Relaxed structures from a DFT study of Te on As's site at the As core of the 90° Shockley partial in GaAs (F-43m)

They can include metastable forms and reference structures, such as a clean host or a free molecule. Learned potentials proposed many of the starting structures, and made any amorphous part.

The defect in the dipole's cell (As287Ga288Te, net moment 1 μB), relaxed in r2SCAN:
576
Lattice="19.6274 -19.6999 0.0151 21.968 19.6999 -0.0305 0 0 16.0337" pbc="T T T"
Ga 22.721 -15.99 0.009
As 22.623 -13.534 0.008
Ga 17.998 -12.71 0.009
As 10.976 -10.268 0.016
As 17.967 -10.251 0.009
As 24.879 -10.231 0.005
Ga 20.286 -9.434 0.008
As 20.318 -6.977 0.011
As 27.203 -6.986 0.009
Ga 22.634 -6.153 0.011
Ga 29.514 -6.213 0.029
Ga 8.599 -6.124 0.013
Ga 15.699 -6.147 0.003
As 8.508 -3.663 0.016
As 15.823 -3.689 0.001
As 22.742 -3.695 0.015
Ga 3.818 -2.868 0.009
Ga 18.183 -2.873 0.008
Ga 25.057 -2.867 0.019
As 18.515 -0.428 0.008
As 25.326 -0.413 0.007
Ga 1.129 0.421 0.015
Ga 20.836 0.425 -0.003
Ga 27.627 0.447 0.027
As 35.449 2.821 -0.003
As 21.132 2.872 0.004
As 28.123 2.861 0.008
As 14.352 3.001 -0.003
Ga 23.464 3.71 0.008
Ga 37.754 3.71 -0.019
Ga 16.639 3.751 0.002
As 30.59 6.073 0.015
As 16.71 6.184 0.005
As 23.579 6.165 0.002
Ga 32.927 6.936 -0.012
Ga 19.004 6.993 -0.001
Ga 25.91 6.979 0.005
As 12.135 9.42 -0.014
As 19.026 9.439 -0.003
As 25.947 9.44 -0.004
Ga 14.434 10.212 0.019
Ga 21.323 10.266 -0.009
Ga 28.276 10.255 0.003
As 14.412 12.647 0.049
As 21.287 12.72 -0.017
As 28.25 12.722 -0.012
Ga 16.698 13.467 -0.016
Ga 23.588 13.544 -0.018
Ga 18.864 16.796 -0.022
As 29.577 -3.765 0.05
As 3.473 -0.414 0.069
Ga 7.904 0.416 0.063
Ga 30.566 3.571 0.053
Ga 31.889 -3.017 0.171
Ga 13.887 0.62 0.263
As 32.406 -0.625 0.636
Ga 11.63 0.617 1.321
As 34.702 -0.615 1.717
Ga 12.176 -6.06 1.945
As 12.236 -3.574 1.859
As 10.964 2.937 1.902
As 16.989 -16.816 2.005
Ga 19.289 -15.982 2.012
As 19.171 -13.53 2.011
As 26.044 -13.5 1.992
Ga 14.465 -12.752 2.011
Ga 21.474 -12.71 2.01
As 14.463 -10.267 2.007
As 21.439 -10.256 2.01
As 28.307 -10.253 1.994
Ga 30.62 -9.508 2.006
Ga 9.816 -9.4 2.023
Ga 16.797 -9.438 2.015
Ga 23.74 -9.429 2.012
As 30.615 -7.086 2.016
As 16.835 -6.969 2.022
As 23.766 -6.978 2.013
As 9.829 -6.905 2.013
Ga 19.171 -6.157 2.018
Ga 26.073 -6.171 2.01
As 5.031 -3.672 2.021
As 19.291 -3.696 2.028
As 26.156 -3.716 2.014
Ga 35.111 -3.028 1.987
Ga 21.625 -2.861 2.02
Ga 28.458 -2.923 2.026
Ga 14.675 -2.819 1.985
As 28.725 -0.464 1.979
As 21.9 -0.409 2.026
Ga 17.483 0.417 2.035
Ga 24.228 0.441 2.01
Ga 39.323 0.435 1.978
As 4.238 2.876 1.999
As 17.71 2.869 2.008
As 24.61 2.881 2.013
Ga 34.152 3.565 1.992
Ga 20.015 3.701 2.012
Ga 26.984 3.695 2.027
Ga 6.489 3.762 1.963
Ga 13.21 3.825 1.976
As 34.095 6.067 1.987
As 13.268 6.242 2.004
As 20.126 6.155 2.005
As 27.075 6.157 2.014
Ga 29.435 6.932 2.026
Ga 8.702 7.018 1.951
Ga 15.576 6.985 2.009
Ga 22.435 6.99 2.006
As 15.585 9.418 2.017
As 22.474 9.447 1.999
As 29.462 9.424 2.006
Ga 17.876 10.24 2.004
Ga 24.788 10.273 1.999
As 17.842 12.684 1.997
As 24.765 12.734 1.99
Ga 20.126 13.522 1.99
Ga 27.083 13.566 1.995
As 20.023 15.973 1.978
Ga 22.3 16.814 1.977
As 22.004 19.273 1.987
Ga 32.902 -6.302 2.096
Ga 7.349 -2.8 2.061
As 15.186 -0.404 2.067
Ga 4.652 0.43 2.062
As 31.697 2.756 2.109
As 32.862 -3.876 2.2
As 7.038 -0.344 2.202
Ga 31.007 0.376 2.377
As 11.753 -0.365 3.654
Ga 35.714 0.408 3.836
Ga 11.18 -2.76 3.917
As 38.104 -0.429 3.899
Ga 9.856 3.811 3.933
As 9.845 6.239 3.949
As 20.443 -16.821 4.016
Ga 22.73 -15.987 4.019
As 15.675 -13.545 4.01
As 22.618 -13.539 4.015
Ga 17.996 -12.719 4.013
Ga 24.907 -12.715 4.011
As 10.98 -10.267 4.021
As 17.97 -10.26 4.014
As 24.865 -10.27 4.013
Ga 27.161 -9.473 4.004
Ga 13.302 -9.395 4.004
Ga 20.288 -9.44 4.015
As 20.325 -6.983 4.016
As 27.158 -7.041 4.013
As 13.321 -6.904 3.985
Ga 29.469 -6.33 4.014
Ga 22.638 -6.152 4.016
Ga 15.677 -6.115 4.024
Ga 8.675 -6.013 4.024
As 29.456 -3.917 4.007
As 36.247 -3.767 4.009
As 22.752 -3.697 4.017
As 15.769 -3.647 4.037
As 8.699 -3.502 4.028
Ga 3.796 -2.881 4.016
Ga 18.149 -2.854 4.03
Ga 25.066 -2.87 4.015
As 3.467 -0.423 4.02
As 25.325 -0.417 4.007
Ga 1.149 0.427 4.001
Ga 27.638 0.396 3.958
As 28.138 2.828 4.035
As 14.283 2.878 3.965
As 21.137 2.875 4.018
As 35.42 2.851 3.977
As 7.573 2.998 3.991
Ga 16.581 3.685 4.007
Ga 23.47 3.715 4.015
Ga 37.755 3.696 3.969
As 16.683 6.136 4.01
As 23.588 6.174 4.01
Ga 32.937 6.937 4
Ga 12.138 7.021 4.008
Ga 18.983 6.963 4.008
Ga 25.919 7 4.011
As 12.133 9.444 4.014
As 19.016 9.413 4.004
As 25.967 9.467 4.002
Ga 14.445 10.191 4.029
Ga 21.313 10.251 4.003
Ga 28.302 10.298 4.001
As 21.281 12.706 3.995
As 28.309 12.783 3.993
Ga 16.697 13.484 4.005
Ga 23.58 13.532 3.992
As 23.469 15.987 3.984
Ga 18.862 16.818 3.967
As 18.482 -0.408 4.09
Ga 14.052 0.41 4.059
Ga 20.823 0.427 4.055
Ga 30.568 3.601 4.108
As 30.592 6.091 4.058
As 14.433 12.616 4.057
Ga 31.674 -3.049 4.2
Ga 8.065 0.613 4.276
As 31.149 -0.644 4.7
Ga 10.317 0.61 5.344
As 28.875 -0.618 5.798
As 34.813 -0.48 5.874
Ga 39.255 0.418 5.925
As 10.94 2.931 5.915
As 16.961 -16.826 6.009
Ga 19.27 -15.995 6.017
As 19.159 -13.54 6.021
As 26.044 -13.498 6.028
Ga 14.506 -12.707 6.015
Ga 21.466 -12.72 6.022
As 21.431 -10.264 6.022
As 28.31 -10.253 6.008
As 14.484 -10.237 6.005
Ga 30.613 -9.478 6.033
Ga 9.818 -9.4 6.025
Ga 16.814 -9.426 6.017
Ga 23.732 -9.439 6.016
As 30.607 -7.05 6.04
As 16.853 -6.965 6.014
As 23.757 -6.989 6.021
As 9.829 -6.907 6.026
Ga 19.186 -6.152 6.02
Ga 26.062 -6.195 6.02
Ga 12.174 -6.06 6.009
As 5.009 -3.701 6.012
As 19.311 -3.696 6.019
As 26.13 -3.749 6.022
As 12.226 -3.57 6.007
Ga 28.433 -3.021 5.998
Ga 21.647 -2.862 6.024
Ga 35.086 -2.943 5.991
Ga 7.316 -2.823 6.014
As 21.965 -0.414 6.034
Ga 4.489 0.429 6.049
Ga 24.287 0.441 6.027
As 4.234 2.885 6.012
As 17.687 2.866 6.021
As 24.61 2.886 6.02
Ga 13.23 3.725 5.977
Ga 20.005 3.693 6.018
Ga 26.972 3.7 6.01
Ga 34.235 3.681 6.02
Ga 6.497 3.765 6.021
As 34.154 6.147 6.001
As 13.256 6.169 5.998
As 20.119 6.151 6.016
As 27.073 6.163 6.015
Ga 8.707 7.011 5.97
Ga 15.559 6.953 6.014
Ga 22.431 6.982 6.013
Ga 29.419 6.974 6.033
As 15.584 9.388 6.024
As 22.47 9.439 6.008
As 29.456 9.451 6.013
Ga 17.873 10.223 6.006
Ga 24.785 10.263 6.006
As 17.848 12.668 5.997
As 24.756 12.721 5.997
Ga 20.124 13.531 5.994
Ga 27.073 13.543 5.993
As 20.017 15.988 5.977
Ga 22.297 16.826 5.983
As 21.988 19.286 5.961
Ga 32.908 -6.297 6.066
As 32.876 -3.869 6.121
Ga 14.635 -2.789 6.064
As 6.775 -0.407 6.099
Ga 17.311 0.424 6.089
As 31.908 2.816 6.112
As 14.917 -0.337 6.207
Ga 32.574 0.425 6.353
As 10.196 -0.392 7.661
Ga 10.823 -2.786 7.919
Ga 27.897 0.421 7.941
Ga 35.922 0.368 7.87
Ga 9.869 3.781 7.934
As 20.432 -16.823 8.024
Ga 22.72 -15.99 8.028
As 15.678 -13.537 8.023
As 22.622 -13.534 8.026
Ga 17.997 -12.712 8.028
Ga 24.903 -12.672 8.02
As 10.982 -10.256 8.033
As 17.969 -10.25 8.026
As 24.879 -10.23 8.022
Ga 13.314 -9.42 8.014
Ga 20.288 -9.432 8.027
Ga 27.182 -9.429 8.012
As 20.326 -6.973 8.029
As 27.205 -6.984 8.024
As 13.355 -6.945 7.992
Ga 29.511 -6.196 8.041
Ga 8.6 -6.123 8.032
Ga 15.703 -6.143 8.022
Ga 22.644 -6.148 8.028
As 36.239 -3.79 7.982
As 8.509 -3.662 8.035
As 15.827 -3.685 8.02
As 22.766 -3.688 8.03
As 29.568 -3.744 8.035
Ga 3.818 -2.868 8.026
Ga 18.188 -2.869 8.029
Ga 25.089 -2.857 8.026
As 18.524 -0.424 8.031
As 25.497 -0.415 7.961
As 38.235 -0.437 7.961
Ga 1.121 0.421 8.028
Ga 20.851 0.424 8.024
As 35.443 2.814 8.001
As 7.626 2.889 8.003
As 21.136 2.873 8.023
As 28.184 2.863 7.986
As 14.349 3.002 8.016
Ga 23.469 3.71 8.022
Ga 37.75 3.702 7.998
Ga 16.636 3.754 8.023
As 30.6 6.113 8.024
As 9.838 6.213 7.97
As 16.708 6.186 8.025
As 23.581 6.165 8.02
Ga 12.136 6.99 8
Ga 19.001 6.996 8.018
Ga 25.911 6.98 8.019
Ga 32.941 6.953 8.008
As 12.132 9.419 8.011
As 19.024 9.441 8.017
As 25.948 9.441 8.014
Ga 14.44 10.186 8.024
Ga 21.321 10.269 8.01
Ga 28.276 10.258 8.021
As 14.424 12.612 8.043
As 21.285 12.723 8.002
As 28.251 12.724 8.007
Ga 16.696 13.47 7.993
Ga 23.587 13.546 8.001
As 23.482 16.001 7.99
Ga 18.858 16.8 7.983
As 3.468 -0.414 8.084
Ga 7.905 0.416 8.084
Ga 30.592 3.631 8.065
Ga 31.888 -3.026 8.176
Ga 13.884 0.621 8.282
As 32.423 -0.63 8.572
Ga 11.626 0.618 9.344
As 34.713 -0.617 9.744
As 12.237 -3.574 9.877
As 10.963 2.938 9.921
As 16.979 -16.822 10.023
Ga 19.28 -15.985 10.03
As 19.169 -13.532 10.029
As 26.044 -13.498 10.01
Ga 14.467 -12.751 10.029
Ga 21.473 -12.709 10.028
As 14.467 -10.266 10.025
As 21.442 -10.254 10.028
As 28.304 -10.249 10.013
Ga 30.61 -9.492 10.027
Ga 9.819 -9.399 10.043
Ga 16.8 -9.436 10.033
Ga 23.744 -9.424 10.03
As 30.606 -7.068 10.036
As 16.842 -6.966 10.039
As 23.777 -6.972 10.031
As 9.83 -6.904 10.031
Ga 19.179 -6.152 10.035
Ga 26.084 -6.16 10.028
Ga 12.177 -6.06 9.963
As 5.029 -3.672 10.04
As 19.308 -3.691 10.043
As 26.185 -3.704 10.028
Ga 35.102 -3.034 9.997
Ga 21.648 -2.856 10.033
Ga 28.496 -2.912 10.045
Ga 14.675 -2.818 10.003
As 28.816 -0.46 10
As 21.976 -0.408 10.023
Ga 24.343 0.427 9.986
Ga 39.291 0.426 9.982
As 4.237 2.876 10.017
As 17.71 2.873 10.026
As 24.634 2.877 10.015
Ga 34.145 3.558 10.005
Ga 20.015 3.705 10.027
Ga 27.007 3.679 10.015
Ga 6.488 3.764 9.981
Ga 13.208 3.826 9.995
As 27.087 6.146 10.016
As 34.101 6.065 10.002
As 13.268 6.243 10.024
As 20.126 6.158 10.022
Ga 29.441 6.938 10.046
Ga 8.7 7.021 9.97
Ga 15.575 6.988 10.03
Ga 22.435 6.991 10.022
As 15.583 9.42 10.038
As 22.473 9.448 10.016
As 29.464 9.427 10.024
Ga 17.871 10.247 10.02
Ga 24.788 10.273 10.016
As 17.835 12.692 10.014
As 24.764 12.733 10.009
Ga 20.119 13.528 10.005
Ga 27.082 13.565 10.014
As 20.012 15.978 9.99
Ga 22.291 16.817 9.99
As 21.982 19.274 9.991
Ga 32.913 -6.346 10.077
Ga 7.348 -2.8 10.079
As 15.186 -0.403 10.084
Ga 4.648 0.43 10.079
Ga 17.482 0.421 10.05
As 31.7 2.779 10.091
As 32.884 -3.948 10.161
As 7.034 -0.344 10.22
Ga 31.091 0.383 10.331
As 11.754 -0.366 11.673
Ga 11.179 -2.761 11.934
As 38.116 -0.427 11.931
Ga 35.702 0.373 11.876
As 20.44 -16.821 12.032
Ga 22.728 -15.984 12.036
As 15.671 -13.555 12.028
As 22.621 -13.534 12.032
Ga 17.991 -12.723 12.031
Ga 24.911 -12.704 12.028
As 10.982 -10.272 12.039
As 17.97 -10.262 12.031
As 24.876 -10.256 12.031
Ga 13.303 -9.397 12.021
Ga 20.289 -9.439 12.032
Ga 27.172 -9.444 12.023
As 20.331 -6.98 12.033
As 27.186 -7.005 12.033
As 13.323 -6.905 12.001
Ga 29.493 -6.246 12.037
Ga 15.679 -6.115 12.04
Ga 22.646 -6.147 12.033
Ga 8.674 -6.014 12.041
As 29.535 -3.816 12.043
As 36.239 -3.756 12.031
As 22.772 -3.691 12.034
As 8.698 -3.503 12.046
Ga 3.79 -2.88 12.032
Ga 18.155 -2.852 12.04
Ga 25.094 -2.866 12.031
As 3.456 -0.423 12.033
As 25.382 -0.413 12.03
Ga 1.134 0.425 12.01
Ga 20.85 0.424 12.043
Ga 27.688 0.445 11.958
As 35.398 2.827 11.996
As 14.284 2.878 11.982
As 21.146 2.874 12.026
As 28.146 2.863 12.049
As 7.573 3 12.008
Ga 16.58 3.69 12.025
Ga 23.48 3.707 12.019
Ga 37.731 3.681 11.989
Ga 9.855 3.814 11.951
As 16.682 6.142 12.031
As 9.845 6.242 11.966
As 23.593 6.168 12.02
Ga 32.941 6.93 12.018
Ga 12.137 7.028 12.025
Ga 18.981 6.967 12.025
Ga 25.926 6.988 12.019
As 19.012 9.418 12.02
As 12.132 9.452 12.028
As 25.97 9.458 12.015
Ga 21.31 10.254 12.019
Ga 28.303 10.293 12.021
As 21.275 12.709 12.011
As 28.308 12.78 12.011
Ga 16.689 13.497 12.022
Ga 23.576 13.534 12.009
As 23.462 15.988 11.998
Ga 18.858 16.825 11.986
As 15.773 -3.647 12.051
Ga 31.8 -2.982 12.139
As 32.276 -0.643 12.115
As 18.5 -0.407 12.092
Ga 14.052 0.41 12.075
Ga 30.586 3.592 12.116
As 30.597 6.086 12.073
Ga 14.444 10.203 12.051
As 14.426 12.627 12.076
Ga 8.064 0.614 12.293
Ga 10.316 0.61 13.359
Ga 39.269 0.415 13.946
As 10.941 2.931 13.931
As 16.956 -16.829 14.027
Ga 19.265 -15.996 14.033
As 19.16 -13.54 14.037
As 26.046 -13.494 14.044
Ga 14.495 -12.72 14.031
Ga 21.466 -12.718 14.038
As 21.434 -10.262 14.038
As 14.479 -10.247 14.021
As 28.314 -10.245 14.024
Ga 30.615 -9.462 14.045
Ga 9.817 -9.405 14.042
Ga 16.81 -9.431 14.032
Ga 23.736 -9.432 14.032
As 16.85 -6.969 14.029
As 23.763 -6.982 14.04
As 9.828 -6.911 14.042
Ga 19.184 -6.155 14.034
Ga 26.069 -6.18 14.04
Ga 12.173 -6.063 14.025
As 5.006 -3.701 14.027
As 19.309 -3.698 14.032
As 12.226 -3.571 14.023
Ga 21.645 -2.864 14.034
Ga 35.104 -2.919 14.03
Ga 7.313 -2.822 14.029
As 34.897 -0.462 13.996
As 21.956 -0.416 14.038
Ga 24.271 0.447 14.024
As 4.234 2.886 14.027
As 17.691 2.865 14.033
As 24.605 2.888 14.035
Ga 34.208 3.644 14.039
Ga 13.231 3.726 13.993
Ga 20.01 3.691 14.027
Ga 26.964 3.703 14.038
Ga 6.497 3.767 14.037
As 20.122 6.149 14.028
As 34.144 6.121 14.022
As 13.257 6.171 14.012
As 27.072 6.163 14.033
Ga 8.709 7.017 13.985
Ga 15.557 6.964 14.035
Ga 22.434 6.978 14.024
As 22.47 9.436 14.021
As 29.457 9.44 14.032
Ga 17.871 10.228 14.024
Ga 24.786 10.258 14.019
As 17.842 12.672 14.015
As 24.755 12.717 14.011
Ga 20.12 13.532 14.012
Ga 27.071 13.542 14.009
As 20.012 15.988 13.996
Ga 22.293 16.826 14.001
As 21.998 19.286 13.985
As 30.615 -7.033 14.053
Ga 32.912 -6.263 14.092
As 32.884 -3.838 14.138
As 26.142 -3.73 14.053
Ga 28.458 -3.027 14.058
Ga 14.636 -2.789 14.077
Te 29.038 -0.454 14.054
As 6.771 -0.406 14.113
Ga 4.484 0.428 14.062
Ga 17.318 0.422 14.093
As 31.877 2.76 14.128
Ga 29.423 6.958 14.053
As 15.578 9.402 14.05
As 14.923 -0.337 14.218
Ga 32.536 0.345 14.294
As 10.195 -0.392 15.674
Ga 10.822 -2.786 15.933
Ga 35.996 0.396 15.941
Ga 9.87 3.782 15.949
As 20.434 -16.823 16.039
As 15.679 -13.533 16.04
Ga 24.904 -12.673 16.037
Ga 13.308 -9.428 16.029
Ga 27.182 -9.431 16.028
As 13.351 -6.951 16.008
As 36.245 -3.796 16.012
As 38.282 -0.438 16.005
As 7.627 2.889 16.018
As 9.84 6.214 15.983
Ga 12.139 6.991 16.012
As 23.483 15.999 16.005
